Relaxed surfaces of Ti9Si5Te2 (P21/c)

Miller indices refer to the conventional cell with roughly a = 24.0 Å, b = 6.7 Å, c = 6.7 Å, beta = 100.5°. A slab's termination, or an adsorbate's site, needn't be the most stable one. Unless it was free, the lattice is the bulk crystal's, which may come from another functional.

A (11-1) slab (60 Si, 24 Te and 108 Ti atoms), relaxed in r2SCAN with the first 99 atoms held:
192
Lattice="9.4579 0 0 -1.6012 23.6557 0 0 0 30.4522" pbc="T T F"
Si 6.41 0.395 11.653
Si 6.284 13.438 11.824
Ti 3.898 4.724 11.984
Si 6.285 10.06 12.056
Ti 1.544 15.123 12.068
Ti 3.89 1.155 12.19
Ti 7.026 22.388 12.348
Ti 1.545 11.778 12.355
Ti 0.844 22.043 12.436
Si 8.698 3.118 12.522
Ti 1.538 8.429 12.523
Si 5.163 20.548 12.534
Ti 0.74 18.834 12.582
Ti 7.064 18.821 12.6
Si 2.763 20.462 12.555
Te -0.807 16.377 12.77
Te 3.941 16.378 12.789
Ti -0.8 13.49 12.98
Ti 3.929 13.49 12.98
Ti 3.928 10.166 13.209
Ti 8.657 10.166 13.209
Te 3.916 7.278 13.4
Te 8.664 7.279 13.419
Si 5.094 3.194 13.634
Ti 0.793 4.834 13.589
Ti 7.116 4.821 13.607
Si 2.694 3.108 13.655
Ti 6.319 15.226 13.665
Si -0.841 20.538 13.667
Ti 0.831 1.268 13.841
Ti 7.012 1.613 13.753
Ti 6.312 11.878 13.834
Ti 3.967 22.501 13.999
Ti 6.313 8.533 14.121
Si 1.572 13.596 14.133
Ti 3.959 18.931 14.205
Si 1.573 10.217 14.365
Si 1.447 23.261 14.536
Si 6.462 23.28 14.818
Si 8.705 3.195 14.923
Ti 1.561 20.651 14.871
Ti 6.305 20.652 14.885
Te 1.577 17.779 15.031
Ti 3.91 4.924 15.112
Te 6.341 17.781 15.066
Ti 0.021 15.34 15.236
Ti 3.148 15.332 15.206
Si 5.108 13.679 15.336
Si 7.522 13.679 15.341
Ti 3.985 1.728 15.434
Ti 3.21 11.988 15.442
Ti -0.038 11.991 15.465
Ti -0.813 22.25 15.472
Si 5.108 10.3 15.566
Si 7.522 10.3 15.571
Ti 0.024 8.647 15.701
Ti 3.151 8.639 15.67
Te 6.289 6.198 15.841
Ti -0.738 19.054 15.794
Te 1.595 6.2 15.876
Ti 1.611 3.327 16.036
Ti 6.325 3.326 16.021
Si 3.925 20.784 15.984
Si 6.168 0.699 16.089
Si 1.725 0.718 16.371
Si 1.599 13.761 16.542
Ti 8.671 5.047 16.702
Si 1.6 10.383 16.773
Ti 6.317 15.446 16.785
Ti 8.663 1.478 16.908
Ti 6.318 12.101 17.073
Ti 2.341 22.711 17.065
Si 4.013 3.441 17.24
Ti 6.311 8.752 17.241
Ti 5.618 22.366 17.154
Ti 2.379 19.145 17.318
Ti 5.514 19.157 17.299
Si 7.536 20.785 17.272
Si 0.478 20.871 17.252
Te -0.744 16.701 17.507
Te 3.966 16.7 17.488
Ti -0.756 13.813 17.698
Ti 3.973 13.813 17.698
Ti 3.972 10.489 17.926
Ti 8.701 10.489 17.926
Te 3.979 7.602 18.136
Te 8.689 7.601 18.118
Ti 2.432 5.145 18.325
Ti 5.566 5.157 18.306
Si 7.467 3.431 18.373
Si 0.409 3.517 18.352
Ti 1.634 15.55 18.383
Si 3.932 20.861 18.385
Ti 2.328 1.936 18.47
Ti 5.604 1.591 18.559
Ti 1.627 12.201 18.551
Ti -0.718 22.824 18.716
Ti 1.628 8.856 18.839
Si 6.345 13.919 18.851
Te 3.621 15.425 7.166
Ti 6.242 11.232 7.741
Te -0.672 15.833 7.676
Si 3.926 2.663 7.927
Ti 6.236 8.279 8.014
Ti 6.155 15.331 8.095
Te 3.804 6.966 8.163
Te 8.695 7.088 8.272
Ti 3.918 13.022 8.387
Ti -0.829 13.088 8.367
Ti 3.943 9.888 8.548
Ti 8.588 9.952 8.557
Si 7.379 2.896 8.942
Si 0.302 2.993 8.886
Ti 5.394 4.426 8.926
Ti 2.396 4.452 8.938
Ti 1.523 14.885 8.999
Ti 2.149 1.373 9.186
Ti 1.536 11.579 9.17
Ti 5.505 1.079 9.351
Si 6.267 13.21 9.369
Ti 1.518 8.162 9.475
Si 6.262 9.915 9.744
Te 6.024 17.559 9.717
Si 5.953 22.819 9.74
Te 1.937 17.572 9.811
Ti -0.965 22.405 9.803
Si 1.685 22.907 9.939
Ti 6.267 20.315 10.247
Si 3.911 2.875 10.283
Ti -0.703 17.858 10.333
Ti 1.55 20.279 10.304
Ti 8.606 4.695 10.356
Ti 4.7 15.009 10.422
Ti 7.828 15.003 10.429
Ti 8.646 1.362 10.579
Si 0.332 13.363 10.63
Si 2.752 13.356 10.628
Si 0.347 9.973 10.845
Si 2.752 9.953 10.837
Ti 4.643 11.667 10.78
Ti 7.907 11.673 10.756
Ti 3.826 21.89 10.821
Ti 4.675 8.249 10.851
Ti 7.895 8.291 10.852
Te 1.536 5.913 11.101
Te 6.277 5.911 11.071
Ti 3.989 18.747 11.212
Si -0.834 20.333 11.196
Ti 1.545 3.049 11.339
Ti 6.282 3.029 11.358
Si 1.364 0.449 11.484
Ti -0.699 19.2 19.005
Si 6.354 10.557 19.051
Si 6.237 23.64 19.176
Si 1.803 23.53 19.407
Ti 6.347 20.955 19.548
Ti 1.627 20.927 19.571
Si 4.008 3.605 19.685
Ti 8.643 5.247 19.738
Ti 4.753 15.559 19.924
Ti 7.932 15.558 19.915
Te 1.739 17.975 20.046
Ti 8.798 2.129 20.103
Ti 4.708 12.3 20.136
Ti 7.99 12.308 20.124
Si 0.443 14.02 20.078
Si 2.791 14.012 20.081
Te 6.332 17.981 20.102
Si 0.445 10.603 20.304
Si 2.802 10.574 20.317
Ti 3.994 22.682 20.282
Ti 3.925 6.02 20.417
Ti 4.818 9.05 20.37
Ti 7.934 9.03 20.356
Ti 4.043 19.472 20.474
Ti 1.617 3.728 20.595
Si -0.744 21.164 20.606
Ti 6.362 3.729 20.658
Si 1.466 1.125 20.992
Ti 4.14 1.57 21.108
Te 1.35 6.497 21.054
Si 6.682 1.205 21.167
Te 6.498 6.565 21.213
Si 6.345 14.059 21.189
Si 6.38 10.732 21.402
Ti 7.151 23 21.526
Ti 1.021 22.676 21.706
Ti 0.826 19.72 21.93
Ti 7.167 19.762 21.98
Si 2.897 21.097 22.033
Si 5.25 21.244 21.96
Si -0.745 21.414 22.985

A (012) slab (80 Si, 32 Te and 144 Ti atoms), relaxed in r2SCAN:
256
Lattice="14.9961 0 0 1.9447 23.9247 0 0 0 26.525" pbc="T T F"
Si 8.07 13.142 7.434
Ti 2.539 2.61 7.508
Si 11.861 13.129 7.551
Te 4.106 15.859 7.597
Te 11.643 17.326 7.589
Si 14.978 2.638 7.717
Te 14.739 6.841 7.694
Si 10.941 2.523 7.759
Ti 9.996 14.754 7.813
Si 5.044 20.346 7.834
Si 8.747 20.454 7.848
Si 2.907 0.092 7.902
Te 7.054 5.539 7.944
Ti 14.451 9.553 7.867
Ti 12.92 4.15 7.99
Si 8.031 9.849 8.003
Si 11.921 9.92 7.987
Ti 6.494 14.79 8.341
Ti 9.891 11.609 8.393
Ti 6.819 22.217 8.405
Ti 1.649 15.13 8.547
Si 16.162 23.055 8.509
Ti 9.491 4.354 8.604
Te 15.899 17.825 8.634
Ti 12.962 1.298 8.681
Ti 4.416 4.5 8.664
Ti 3.935 13.198 8.668
Ti 6.918 18.972 8.684
Ti 9.964 8.508 8.812
Ti 12.89 15.084 8.841
Ti 3.509 22.078 8.827
Ti 7.002 2.893 8.937
Ti 1.522 11.658 8.911
Ti 6.54 11.704 8.948
Ti 1.127 4.642 8.98
Te 3.916 7.304 9.035
Ti 15.972 20.575 8.986
Ti 13.648 22.571 8.964
Ti 4.631 1.438 9.148
Ti 3.457 18.913 9.143
Si 6.899 0.309 9.249
Ti 3.906 10.134 9.163
Ti 10.103 22.096 9.218
Te 8.399 16.496 9.281
Ti 13.385 18.673 9.35
Ti 6.525 8.421 9.369
Ti 13.023 11.812 9.447
Ti 9.55 1.043 9.487
Te 11.466 6.02 9.458
Ti 1.403 8.382 9.491
Ti 10.017 18.951 9.518
Ti 1.081 1.108 9.637
Si 14.859 13.576 9.567
Si 11.064 13.533 9.734
Si 14.205 3.149 9.935
Ti 13.018 8.418 9.852
Si 11.918 20.63 9.942
Si 2.813 3.035 9.985
Ti 8.459 13.585 10.063
Si 8.08 20.741 10.103
Si 5.31 23.436 10.208
Ti 11.538 3.178 10.32
Si 11.132 10.22 10.262
Si 14.806 10.202 10.258
Si 5.822 13.633 10.395
Ti 5.441 20.761 10.437
Si 2.109 13.619 10.457
Ti 3.915 15.388 10.539
Ti 8.481 10.333 10.613
Si 11.748 0.562 10.727
Si 8.919 3.169 10.666
Si 5.123 3.29 10.732
Si 14.152 20.805 10.739
Ti 7.042 4.972 10.837
Te 5.405 17.878 10.761
Si 2.759 20.75 10.767
Si 5.819 10.301 10.914
Te 8.507 7.45 10.972
Si 2.098 10.318 10.999
Ti 15.512 15.523 11.111
Te 12.975 16.642 11.087
Te 0.921 6.249 11.238
Ti 10.386 15.506 11.183
Ti 15.895 22.775 11.151
Ti 3.914 12.08 11.311
Ti 3.465 5.126 11.359
Si 10.151 23.558 11.374
Ti 13.351 5.069 11.457
Ti 12.968 13.828 11.511
Ti 7.505 22.865 11.532
Ti 6.944 1.789 11.551
Ti 15.894 19.208 11.57
Ti 3.939 8.732 11.714
Ti 6.958 15.605 11.662
Ti 12.424 22.521 11.653
Ti 0.98 3.441 11.777
Ti 10.468 12.18 11.76
Ti 9.975 20.952 11.828
Ti 10.019 5.201 11.909
Ti 15.44 12.209 11.858
Ti 13.549 1.885 12.001
Ti 3.432 1.552 12.135
Ti 12.968 10.536 12.099
Ti 7.436 19.31 12.097
Ti 12.519 19.295 12.088
Ti 3.984 22.569 12.12
Te 9.963 18.134 12.23
Si 0.798 0.817 12.275
Ti 6.969 12.266 12.32
Ti 10.419 8.899 12.353
Ti 15.48 8.851 12.374
Te 2.415 16.944 12.428
Te 12.928 7.699 12.536
Ti 10.029 1.61 12.564
Te 5.465 6.517 12.627
Si 5.049 14.105 12.605
Si 8.783 14.064 12.59
Ti 3.926 19.404 12.632
Si 8.13 3.697 12.844
Ti 6.97 8.963 12.796
Si 11.763 3.573 12.871
Si 5.846 21.108 12.933
Ti 2.457 14.132 12.981
Si 1.989 21.149 13.017
Si 14.269 23.854 13.021
Ti 5.49 3.712 13.217
Si 5.038 10.642 13.207
Si 8.801 10.711 13.191
Si 11.094 14.193 13.334
Si 14.857 14.262 13.318
Ti 14.406 21.192 13.308
Si 5.627 1.049 13.504
Si 2.91 3.754 13.508
Ti 2.442 10.772 13.544
Si 14.049 3.795 13.592
Ti 12.925 15.94 13.729
Si 11.765 21.206 13.681
Si 8.132 21.33 13.654
Ti 0.973 5.5 13.893
Si 11.113 10.84 13.935
Si 14.847 10.799 13.92
Te 14.43 18.386 13.898
Te 6.967 17.205 13.989
Ti 9.867 23.293 13.961
Te 2.484 7.96 14.097
Ti 12.927 12.638 14.205
Ti 9.477 16.004 14.172
Ti 4.416 16.053 14.151
Si 2.157 0.162 14.25
Te 9.933 6.77 14.295
Ti 0.915 2.335 14.405
Ti 7.377 5.609 14.437
Ti 12.46 5.594 14.428
Ti 6.927 14.367 14.426
Ti 16.463 23.352 14.39
Ti 6.347 23.019 14.524
Ti 9.876 19.703 14.616
Ti 9.92 3.951 14.697
Ti 4.455 12.694 14.667
Ti 3.919 21.462 14.748
Ti 9.428 12.724 14.765
Ti 15.956 16.172 14.811
Ti 7.471 2.382 14.872
Ti 12.937 9.299 14.863
Ti 12.39 2.038 14.993
Ti 4.001 5.695 14.955
Ti 6.928 11.076 15.014
Ti 12.951 23.114 14.974
Ti 6.544 19.834 15.068
Si 9.745 1.345 15.151
Ti 15.981 12.823 15.214
Ti 16.431 19.778 15.166
Ti 9.509 9.398 15.342
Te 3.979 18.654 15.287
Ti 4 2.128 15.374
Te 6.921 8.262 15.438
Ti 4.383 9.38 15.414
Si 2.802 14.586 15.526
Si 14.076 14.602 15.611
Te 11.388 17.453 15.553
Ti 12.854 19.931 15.688
Si 6.203 0.416 15.798
Si 5.743 4.098 15.786
Si 2.14 4.154 15.758
Te 14.491 7.025 15.764
Si 14.772 21.613 15.793
Ti 11.415 14.57 15.912
Si 10.976 21.734 15.859
Ti 0.985 9.516 15.986
Ti 14.454 4.143 16.088
Si 2.79 11.284 16.068
Si 14.073 11.27 16.13
Ti 8.357 21.726 16.205
Si 14.586 1.468 16.317
Si 5.089 14.701 16.267
Si 8.764 14.684 16.263
Si 11.816 4.163 16.422
Ti 11.436 11.319 16.462
Si 2.086 21.869 16.54
Si 7.978 4.273 16.583
Si 5.69 21.755 16.59
Ti 6.878 16.485 16.673
Si 8.831 11.371 16.791
Ti 3.819 23.795 16.888
Ti 9.879 5.952 17.007
Si 5.037 11.327 16.958
Ti 3.496 16.521 17.034
Ti 10.345 23.861 17.039
Ti 6.872 13.091 17.078
Te 8.429 18.884 17.067
Ti 6.51 6.231 17.175
Te 11.497 8.407 17.244
Ti 13.371 16.482 17.156
Si 11.052 0.67 17.276
Ti 9.793 2.808 17.307
Ti 1.442 5.991 17.382
Ti 15.99 14.769 17.362
Ti 15.265 23.466 17.377
Ti 3.924 4.328 17.539
Te 15.979 17.599 17.49
Ti 3.772 20.262 17.545
Ti 6.248 2.333 17.561
Ti 3.377 13.245 17.614
Ti 13.356 13.2 17.577
Ti 12.893 22.01 17.588
Ti 1.39 2.825 17.698
Ti 7.006 9.819 17.684
Ti 9.932 16.396 17.713
Ti 12.978 5.932 17.841
Ti 6.934 23.605 17.844
Te 3.996 7.079 17.891
Ti 0.964 11.706 17.857
Ti 15.479 20.404 17.861
Ti 10.405 20.549 17.921
Si 3.733 1.848 18.016
Ti 3.251 9.774 17.978
Ti 13.077 2.687 18.12
Ti 10.004 13.294 18.132
Ti 13.401 10.114 18.184
Si 7.974 14.984 18.538
Si 11.864 15.054 18.522
Ti 6.975 20.753 18.535
Si 15.043 0.887 18.623
Te 12.842 19.365 18.581
Si 11.148 4.45 18.677
Si 14.851 4.558 18.691
Ti 9.9 10.15 18.712
Ti 5.445 15.351 18.658
Te 5.156 18.063 18.831
Si 4.917 22.266 18.808
Si 8.954 22.38 18.766
Te 8.252 7.578 18.936
Te 0.793 9.044 18.928
Si 8.034 11.775 18.974
Ti 2.361 22.294 19.017
Si 11.825 11.762 19.091

A (11-2) slab (80 Si, 32 Te and 144 Ti atoms), relaxed in r2SCAN with the first 101 atoms held:
256
Lattice="14.9961 0 0 -7.0306 23.6192 0 0 0 27.8228" pbc="T T F"
Ti 0.998 4.948 11.579
Te 2.44 16.545 11.642
Te -5.021 17.788 11.582
Ti 0.876 1.742 11.744
Ti 2.45 13.653 11.749
Ti 2.449 10.324 11.881
Ti 4.024 22.235 11.885
Te 9.92 6.188 12.047
Te 2.46 7.431 11.987
Ti 7.406 4.97 12.118
Ti 12.427 4.983 12.106
Si -3.902 13.695 12.125
Si -0.168 13.694 12.096
Ti 3.902 19.028 12.051
Ti 7.51 1.759 12.172
Ti 9.949 3.315 12.189
Si -0.166 10.311 12.232
Ti 12.407 1.412 12.282
Si 11.094 10.311 12.261
Si 9.765 0.693 12.351
Si 5.847 20.675 12.543
Ti 3.966 5.002 12.582
Si 2.015 20.765 12.621
Ti 4.005 1.43 12.73
Ti -2.042 15.383 12.666
Ti -2.098 12.028 12.782
Ti -2.038 8.679 12.929
Ti -0.581 20.722 12.94
Si -0.739 23.35 12.947
Te 6.951 16.604 13.121
Te -0.578 17.849 13.094
Ti 6.938 13.712 13.239
Ti 4.422 15.403 13.177
Ti 9.458 15.397 13.163
Si 5.754 3.303 13.299
Si 2.12 3.389 13.279
Ti 4.442 12.047 13.256
Si -3.242 20.706 13.33
Si 8.121 20.793 13.31
Ti 4.416 8.699 13.446
Ti 9.452 8.693 13.432
Ti 6.937 10.384 13.371
Ti 9.432 12.049 13.353
Te -0.544 6.247 13.515
Te 6.923 7.491 13.489
Si 14.613 0.746 13.662
Ti -0.54 3.374 13.669
Ti 0.916 15.417 13.68
Ti 0.976 12.068 13.827
Ti 0.921 8.713 13.944
Ti -5.127 22.666 13.88
Si 11.86 3.331 13.988
Ti -5.088 19.093 14.027
Si 8.027 3.421 14.066
Si 2.781 13.785 14.348
Ti 1.468 22.684 14.327
Si 4.109 23.403 14.258
Si -0.955 13.785 14.377
Ti 3.925 20.781 14.421
Ti 6.365 22.337 14.437
Si -0.954 10.401 14.513
Si 2.78 10.401 14.485
Ti 1.448 19.113 14.503
Ti 6.469 19.126 14.491
Ti 9.973 5.067 14.559
Te -3.581 16.664 14.622
Te 3.954 17.907 14.562
Ti 9.851 1.861 14.724
Ti -3.571 13.772 14.729
Ti 11.425 10.443 14.861
Ti -1.997 22.354 14.865
Te 3.9 6.308 15.027
Te 11.435 7.551 14.967
Ti -2.119 19.148 15.031
Ti 1.385 5.089 15.098
Ti 6.406 5.102 15.086
Si 5.074 13.814 15.104
Si 8.808 13.814 15.076
Ti 1.489 1.878 15.152
Ti 3.929 3.434 15.169
Si 5.073 10.43 15.241
Si 8.809 10.43 15.212
Si 3.744 0.812 15.331
Ti 6.386 1.531 15.262
Si -0.174 20.794 15.523
Ti 12.942 5.122 15.562
Ti 6.933 15.502 15.645
Si -4.006 20.884 15.601
Ti 12.981 1.549 15.709
Ti 6.878 12.147 15.762
Ti 6.938 8.798 15.909
Ti 8.394 20.841 15.92
Si -6.759 23.469 15.927
Ti 3.438 15.516 16.143
Te 0.931 16.724 16.101
Te 8.398 17.968 16.074
Ti -1.579 12.166 16.236
Ti 0.917 13.831 16.219
Ti -1.598 15.522 16.157
Si -0.267 3.422 16.279
Si 11.096 3.509 16.259
Si 5.146 20.564 7.382
Si 8.782 20.646 7.472
Si 11.895 0.57 7.894
Ti 11.515 3.123 7.855
Si 4.911 2.983 8.097
Si 8.952 3.111 8.052
Te 1.199 17.779 8.129
Ti 6.999 19.042 8.124
Te 8.682 16.374 8.244
Ti 6.864 22.351 8.183
Si 1.176 23.135 8.382
Ti 6.887 4.567 8.544
Te 8.707 7.341 8.608
Ti 3.536 19.094 8.555
Ti 0.999 20.604 8.553
Ti 3.534 22.135 8.566
Ti 6.938 1.641 8.831
Te 1.03 5.959 8.758
Ti -1.338 22.563 8.769
Ti 8.445 13.627 8.928
Ti -1.236 18.656 8.974
Ti -4.847 22.078 9.021
Ti 8.451 10.118 9.071
Si 5.834 13.539 9.123
Si 1.976 13.579 9.127
Ti -5.155 18.95 9.1
Ti 3.471 4.682 9.198
Si 0.869 0.576 9.26
Ti 13.617 1.741 9.301
Ti 0.968 3.196 9.321
Ti 13.392 4.835 9.283
Si 1.978 10.188 9.262
Si 5.839 10.239 9.254
Si -3.028 20.457 9.424
Ti 3.511 1.268 9.591
Ti 10.081 4.93 9.581
Ti 3.883 15.089 9.667
Te -2.097 16.156 9.662
Si 8.064 20.687 9.738
Ti 10.054 1.332 9.755
Ti 3.84 11.913 9.848
Ti 3.893 8.735 9.915
Te 5.401 17.631 9.899
Te -2.115 7.555 10.042
Ti 5.457 20.615 10.032
Si 5.332 23.311 10.102
Ti 0.481 15.254 10.216
Si 8.183 3.302 10.318
Te 5.446 6.205 10.289
Ti 10.388 11.922 10.329
Ti -2.084 13.458 10.328
Ti 10.36 15.317 10.289
Si 11.778 3.194 10.362
Ti -2.085 10.359 10.447
Ti 0.5 11.93 10.428
Si 2.771 20.618 10.365
Si -0.806 20.684 10.386
Ti 0.491 8.596 10.476
Ti 10.37 8.552 10.571
Ti 7.025 15.338 10.606
Ti 5.514 3.277 10.72
Si 5.706 0.643 10.751
Ti 7.023 11.952 10.841
Ti 7.015 8.561 10.882
Ti 0.916 18.924 10.914
Ti 0.921 22.57 10.978
Si 2.882 3.203 11.052
Si -0.917 3.333 11.148
Si -4.845 23.272 11.335
Si 5.099 13.675 11.395
Si 8.786 13.675 11.405
Ti -2.58 22.196 11.427
Ti 7.498 22.585 11.411
Si 5.096 10.279 11.531
Si 8.784 10.273 11.543
Ti -2.441 18.962 11.459
Ti 7.438 18.977 11.51
Ti -5.027 20.644 11.452
Ti 3.409 12.169 16.315
Si 5.727 20.803 16.307
Si 2.121 20.899 16.271
Te 0.893 7.644 16.446
Ti 3.474 8.8 16.439
Ti 0.906 10.517 16.368
Si 8.574 0.77 16.532
Ti -1.65 8.805 16.487
Ti 8.433 3.464 16.589
Te 8.469 6.374 16.563
Ti 9.957 12.194 16.766
Ti 9.918 15.558 16.791
Si 5.811 3.46 16.924
Ti 3.863 22.761 16.87
Si 1.98 3.535 17.081
Ti 9.948 8.836 17.073
Ti 3.824 19.177 17.067
Ti -4.596 22.818 17.066
Si -3.237 13.882 17.267
Si 8.04 13.876 17.346
Ti -2.086 20.886 17.297
Si 11.756 10.567 17.422
Ti -4.597 19.233 17.441
Ti 0.514 19.218 17.383
Ti 0.304 22.357 17.371
Si -1.955 23.504 17.368
Si 8.047 10.552 17.48
Ti 3.8 2.004 17.647
Ti 3.876 5.173 17.665
Ti 5.405 13.896 17.675
Ti 5.407 10.564 17.81
Te 5.453 16.901 17.809
Ti 7.02 22.441 17.813
Ti 0.252 1.524 17.878
Ti 0.503 5.388 17.911
Ti 10.385 1.956 18.043
Ti 12.903 3.477 18.041
Si 2.808 13.914 18.017
Ti 10.416 5.166 18.068
Te -2.004 18.257 18.089
Ti 7.078 19.493 18.068
Te 5.478 7.581 18.163
Si 2.806 10.57 18.152
Si -0.979 14.002 18.175
Si 12.735 0.938 18.271
Si -0.995 10.52 18.327
Ti 7.069 1.784 18.446
Ti 6.98 5.054 18.532
Si -5.941 21.066 18.51
Ti 1.01 15.633 18.582
Si 5.014 20.987 18.569
Te 12.979 6.183 18.661
Ti 0.886 12.266 18.659
Ti -2.802 15.714 18.846
Ti 2.469 20.9 18.787
Si 2.024 23.524 18.762
Ti 0.98 8.917 18.856
Ti 12.209 8.823 19.109
Ti 9.93 13.852 19.113
Ti 7.357 15.445 19.093
Si 5.137 3.498 19.19
Si 8.849 3.579 19.213
Ti 9.928 10.744 19.246
Ti -2.745 12.317 19.196
Ti 7.299 12.284 19.164
Ti 7.363 9.137 19.358
Te 9.73 16.728 19.526
Te 2.174 18.173 19.466
Ti 3.88 15.519 19.628
Ti 3.964 12.307 19.747
Te 2.244 6.532 19.804
Te 9.747 7.947 19.927
Ti 3.873 9.082 19.878
Si 2.013 13.992 20.237
Si 5.788 14.023 20.337
Si 2.016 10.67 20.369
Si 5.785 10.646 20.474

A (010) slab (40 Si, 16 Te and 72 Ti atoms), relaxed in r2SCAN:
128
Lattice="6.6563 0 0 -2.2751 23.6004 0 0 0 27.1735" pbc="T T F"
Ti 0.137 21.898 7.462
Ti 0.93 11.812 7.597
Si 4.755 3.053 7.698
Ti -0.143 4.867 7.7
Ti 1.153 8.466 7.711
Si 2.979 10.222 7.716
Si 2.987 13.384 7.719
Ti 1.149 15.121 7.698
Ti -0.131 18.862 7.752
Si -1.978 20.633 7.808
Ti -0.07 1.142 7.962
Te 2.274 5.896 8.107
Te 5.402 7.387 8.117
Te -1.237 16.261 8.14
Te 2.277 17.674 8.113
Si 2.297 22.98 8.383
Ti 2.185 3.08 8.601
Ti 5.531 10.181 8.601
Ti -1.119 13.442 8.604
Ti 2.146 20.456 8.595
Si 2.223 0.384 8.784
Si -0.281 3.186 9.462
Si 1.346 10.139 9.491
Si 1.351 13.471 9.497
Ti 4.407 4.864 9.586
Ti 3.258 8.406 9.593
Ti 3.269 15.204 9.591
Ti 4.416 18.783 9.605
Si -0.297 20.569 9.553
Ti 4.409 1.531 9.774
Ti 3.328 11.804 9.782
Ti 4.43 22.404 9.856
Ti 1.084 1.562 10.732
Ti 1.13 4.861 10.711
Ti -0.05 8.384 10.687
Ti -0.057 15.222 10.681
Ti 1.087 18.742 10.663
Ti -0.022 11.804 10.789
Ti 1.083 22.372 10.809
Si 4.66 10.053 11.049
Si 4.66 13.553 11.049
Si 3.038 20.472 11.015
Si 3.065 3.196 11.087
Si 5.533 0.507 11.755
Te 5.523 6.033 11.835
Te 2.197 7.222 11.846
Te 2.182 16.384 11.833
Te -1.139 17.577 11.844
Ti 5.547 3.163 11.943
Ti 2.191 10.103 11.944
Ti 2.195 13.506 11.945
Ti -1.168 20.452 11.96
Si -1.115 23.121 12.176
Si 1.323 20.384 12.692
Si 1.352 3.114 12.786
Si -0.283 10.072 12.752
Si -0.284 13.539 12.751
Ti 3.317 4.83 13.044
Ti 4.406 8.406 13.026
Ti 4.375 11.807 13.047
Ti 4.404 15.207 13.024
Ti 3.296 18.759 12.997
Ti 3.315 1.236 13.075
Ti 3.321 21.993 13.085
Ti -0.013 1.236 14.099
Ti -0.011 4.83 14.129
Ti 1.077 8.406 14.148
Ti 1.046 11.807 14.127
Ti 1.076 15.207 14.149
Ti -0.007 21.993 14.088
Ti -0.032 18.759 14.177
Si 4.68 3.114 14.387
Si 3.045 10.072 14.422
Si 3.044 13.539 14.423
Si 4.651 20.384 14.481
Si 2.214 23.121 14.998
Ti 2.218 3.163 15.231
Ti 5.52 10.103 15.229
Ti -1.133 13.506 15.228
Ti 2.161 20.452 15.214
Te 2.195 6.033 15.339
Te 5.525 7.222 15.328
Te -1.146 16.384 15.341
Te 2.189 17.577 15.33
Si 2.205 0.507 15.419
Si -0.263 3.196 16.087
Si 1.332 10.053 16.124
Si 1.332 13.553 16.124
Si -0.29 20.472 16.158
Ti 4.412 1.562 16.441
Ti 3.306 11.804 16.384
Ti 4.411 22.372 16.364
Ti 4.458 4.861 16.463
Ti 3.279 8.384 16.487
Ti 3.271 15.222 16.493
Ti 4.415 18.742 16.511
Ti 1.102 22.404 17.317
Ti 1.081 1.531 17.4
Ti -0.001 11.804 17.391
Ti 1.079 4.864 17.588
Ti -0.07 8.406 17.58
Ti -0.059 15.204 17.583
Ti 1.087 18.783 17.569
Si 3.031 20.569 17.621
Si 3.047 3.186 17.712
Si 4.674 10.139 17.682
Si 4.679 13.471 17.676
Si 5.551 0.384 18.39
Ti 5.513 3.08 18.572
Ti 2.203 10.181 18.573
Ti 2.21 13.442 18.57
Ti -1.183 20.456 18.578
Si -1.031 22.98 18.791
Te 2.092 16.261 19.034
Te 5.602 5.896 19.067
Te 2.074 7.387 19.056
Te -1.051 17.674 19.061
Ti 3.259 1.142 19.211
Ti 3.197 18.862 19.422
Si 1.35 20.633 19.365
Si 1.427 3.053 19.475
Ti 3.185 4.867 19.474
Ti 4.481 8.466 19.462
Si -0.35 10.222 19.458
Si -0.341 13.384 19.454
Ti 4.477 15.121 19.475
Ti 4.258 11.812 19.577
Ti 3.465 21.898 19.712
